Relaxed surfaces of GaCu3Se3 (Cm)

Miller indices refer to the conventional cell with roughly a = 13.3 Å, b = 4.0 Å, c = 5.8 Å, beta = 115.7°. A slab's termination, or an adsorbate's site, needn't be the most stable one. Unless it was free, the lattice is the bulk crystal's, which may come from another functional.

A (20-1) slab (9 Cu, 3 Ga and 9 Se atoms), relaxed in r2SCAN with the first 7 atoms held:
21
Lattice="3.9879 0 0 1.994 6.738 0 0 0 28.2657" pbc="T T F"
Cu 3.988 2.317 12.256
Se 1.994 6.688 12.538
Ga 3.988 6.08 13.882
Se 3.988 3.674 14.206
Cu 1.994 3.294 15.513
Cu 3.988 1.82 15.833
Se 1.994 0.5 16.01
Se 3.988 2.27 7.127
Cu 3.988 4.397 7.844
Ga 1.994 1.874 8.537
Se 3.988 6.236 9.125
Cu 1.994 5.675 10.355
Cu 3.988 4.18 10.565
Se 1.994 2.896 10.754
Cu 1.994 6.657 17.486
Se 1.994 4.283 17.709
Ga 3.988 3.735 19.086
Se 3.988 1.32 19.405
Cu 1.994 0.351 20.124
Cu 1.994 5.903 20.849
Se 3.988 4.818 21.241
